Relaxed structures from a DFT study of a free-standing (100) film of 8 cation layers cut from rock salt (Fm-3m) MgO; 2×2 cell, with 2 H2O taken up on each face per 35 Å² cell

They can include metastable forms, forms that only their symmetry keeps from distorting, and reference structures, such as a clean host or a free molecule. Many lattices were held, and may come from another functional. Learned potentials proposed many of the starting structures, and made any amorphous part.

A film (8 H, 32 Mg and 36 O atoms), relaxed in r2SCAN+rVV10:
76
Lattice="5.9211 0 0 0 5.9211 0 0 0 33.7" pbc="T T F"
H 3.405 4.159 7.035
H 0.447 4.71 7.024
O 1.099 4.078 7.356
O 4.058 4.795 7.357
H 3.492 5.45 7.846
H 0.532 3.428 7.851
O 0.017 0.019 9.537
O 2.976 0.036 9.477
O 0.015 2.929 9.479
O 2.977 2.947 9.538
Mg 4.479 4.419 9.49
Mg 1.518 4.468 9.489
Mg 1.502 1.481 9.582
Mg 4.463 1.484 9.582
O 1.5 1.484 11.636
O 4.461 1.483 11.636
Mg 0.023 2.97 11.622
Mg 2.98 2.971 11.615
O 1.502 4.447 11.61
O 4.463 4.442 11.61
Mg 0.019 5.918 11.616
Mg 2.984 5.919 11.622
O 0.02 0.001 13.715
O 2.981 0.001 13.714
Mg 1.5 1.484 13.715
Mg 4.461 1.484 13.715
O 0.021 2.967 13.714
O 2.98 2.967 13.715
Mg 1.5 4.445 13.714
Mg 4.461 4.444 13.714
Mg 0.019 0.004 15.807
Mg 2.98 0.004 15.808
O 1.5 1.485 15.807
O 4.461 1.485 15.806
Mg 0.02 2.965 15.808
Mg 2.98 2.965 15.807
O 1.5 4.445 15.808
O 4.461 4.445 15.808
O 0.02 0.004 17.899
O 2.981 0.005 17.9
Mg 1.5 1.484 17.9
Mg 4.461 1.484 17.899
O 0.02 2.965 17.901
O 2.981 2.965 17.901
Mg 1.5 4.446 17.9
Mg 4.461 4.446 17.9
Mg 0.021 0.004 19.993
Mg 2.981 0.005 19.993
O 1.501 1.482 19.993
O 4.462 1.482 19.993
Mg 0.021 2.965 19.992
Mg 2.981 2.965 19.992
O 1.501 4.448 19.993
O 4.461 4.448 19.993
O 0.023 0.002 22.097
O 2.983 0.006 22.097
Mg 1.5 1.478 22.092
Mg 4.465 1.479 22.085
O 0.021 2.965 22.071
O 2.981 2.965 22.071
Mg 1.504 4.451 22.085
Mg 4.461 4.452 22.092
Mg 0.022 2.966 24.125
Mg 2.983 2.963 24.125
Mg 2.999 0.028 24.218
O 1.498 1.501 24.172
O 4.457 1.518 24.229
O 1.496 4.411 24.229
O 4.458 4.428 24.172
Mg 0.038 5.9 24.218
H 4.974 1.014 25.864
H 2.015 4.916 25.866
O 5.542 0.359 26.351
O 2.582 5.573 26.351
H 1.93 0.289 26.673
H 4.891 5.643 26.676

A film (8 H, 32 Mg and 36 O atoms), relaxed in r2SCAN+rVV10:
76
Lattice="5.9211 0 0 0 5.9211 0 0 0 33.8" pbc="T T F"
H 0.422 1.199 6.992
H 3.384 1.761 6.991
O 4.036 1.125 7.315
O 1.075 1.835 7.315
H 3.469 0.47 7.804
H 0.509 2.49 7.804
Mg 1.496 1.457 9.448
Mg 4.457 1.504 9.448
O 5.915 2.995 9.437
O 2.954 5.888 9.437
O 2.956 2.977 9.495
Mg 1.48 4.443 9.542
Mg 4.441 4.44 9.542
O 5.917 5.905 9.496
Mg 2.963 0.006 11.582
Mg 5.921 0.007 11.575
O 1.482 1.479 11.57
O 4.443 1.483 11.57
Mg 0.003 2.955 11.582
Mg 2.96 2.954 11.575
O 1.48 4.441 11.596
O 4.441 4.441 11.596
O 0 0.003 13.676
O 2.962 0.003 13.674
Mg 1.481 1.48 13.675
Mg 4.442 1.481 13.675
O 0.001 2.958 13.674
O 2.961 2.958 13.676
Mg 1.481 4.441 13.676
Mg 4.442 4.441 13.676
Mg 0.001 0.001 15.769
Mg 2.961 0.001 15.77
O 1.481 1.481 15.769
O 4.441 1.481 15.77
Mg 0.001 2.96 15.769
Mg 2.961 2.96 15.769
O 1.481 4.441 15.768
O 4.441 4.441 15.769
O 0.001 0.001 17.862
O 2.96 0.001 17.864
Mg 1.48 1.48 17.862
Mg 4.441 1.481 17.864
O 0.001 2.96 17.863
O 2.96 2.96 17.864
Mg 1.48 4.441 17.864
Mg 4.441 4.441 17.861
O 4.444 4.441 19.949
Mg 2.961 0 19.959
Mg 5.92 0 19.956
O 1.477 1.48 19.962
O 4.443 1.481 19.957
Mg 0.001 2.961 19.957
Mg 2.96 2.961 19.957
O 1.477 4.442 19.957
Mg 1.463 1.479 22.043
O 2.968 2.973 22.036
Mg 4.457 4.438 22.017
O 2.972 5.91 22.042
Mg 4.454 1.483 22.067
O 5.914 2.97 22.069
Mg 1.463 4.443 22.07
O 5.909 5.913 22.071
Mg 2.916 0.048 24.095
O 1.505 1.477 24.135
O 4.407 1.497 24.117
Mg 2.913 2.922 24.076
O 1.503 4.442 24.126
O 4.357 4.492 24.248
Mg 0.035 0.062 24.261
Mg 0.083 2.888 24.282
H 4.612 4.157 25.183
O 5.525 3.402 26.185
O 5.871 5.879 26.362
H 5.835 4.875 26.543
H 0.717 0.321 26.809
H 5.102 2.756 26.755

A film (8 H, 32 Mg and 36 O atoms), relaxed in r2SCAN+rVV10:
76
Lattice="5.9211 0 0 0 5.9211 0 0 0 33.7" pbc="T T F"
H 4.733 2.526 6.989
H 4.165 5.49 6.994
O 4.096 1.875 7.315
O 4.803 4.837 7.313
H 3.443 2.444 7.805
H 5.462 5.403 7.796
O 0.045 0 9.435
Mg 4.476 1.457 9.446
O 2.938 2.96 9.435
Mg 4.428 4.419 9.446
Mg 1.49 1.473 9.54
O 0.027 2.958 9.493
Mg 1.493 4.434 9.54
O 2.955 5.919 9.493
O 1.49 1.475 11.594
O 4.452 1.473 11.567
Mg 0.002 2.955 11.573
Mg 2.976 2.952 11.579
O 1.49 4.435 11.594
O 4.448 4.433 11.567
Mg 0.004 5.912 11.579
Mg 2.977 5.916 11.573
Mg 1.488 1.474 13.674
Mg 4.449 1.474 13.673
O 0.006 2.955 13.672
O 2.971 2.954 13.671
Mg 1.489 4.435 13.674
Mg 4.448 4.435 13.673
O 0.006 5.915 13.671
O 2.971 5.915 13.672
O 1.487 1.475 15.765
O 4.448 1.474 15.767
Mg 0.006 2.955 15.765
Mg 2.968 2.955 15.765
O 1.488 4.435 15.765
O 4.448 4.435 15.767
Mg 0.006 5.915 15.765
Mg 2.968 5.916 15.765
Mg 1.486 1.475 17.859
Mg 4.447 1.475 17.86
O 0.006 2.955 17.858
O 2.967 2.955 17.859
Mg 1.486 4.435 17.859
Mg 4.447 4.435 17.86
O 0.006 5.916 17.858
O 2.967 5.916 17.859
O 1.483 1.475 19.952
O 4.449 1.475 19.953
Mg 0.007 2.955 19.952
Mg 2.964 2.956 19.951
O 1.483 4.436 19.952
O 4.449 4.435 19.953
Mg 0.007 5.916 19.952
Mg 2.964 5.916 19.951
Mg 4.453 1.474 22.044
O 2.962 2.956 22.03
Mg 4.453 4.434 22.044
O 2.962 5.916 22.03
Mg 1.479 1.475 22.054
O 0.01 2.954 22.058
Mg 1.479 4.435 22.054
O 0.01 5.915 22.058
O 4.428 1.474 24.136
Mg 2.986 2.954 24.082
O 4.429 4.435 24.136
Mg 2.986 5.915 24.082
O 1.521 1.486 24.177
Mg 5.884 2.937 24.181
O 1.522 4.447 24.177
Mg 5.884 5.898 24.181
H 1.04 0.983 25.776
H 1.045 3.943 25.768
O 0.419 0.388 26.287
O 0.427 3.349 26.285
H 5.75 1.024 26.706
H 5.764 3.986 26.711
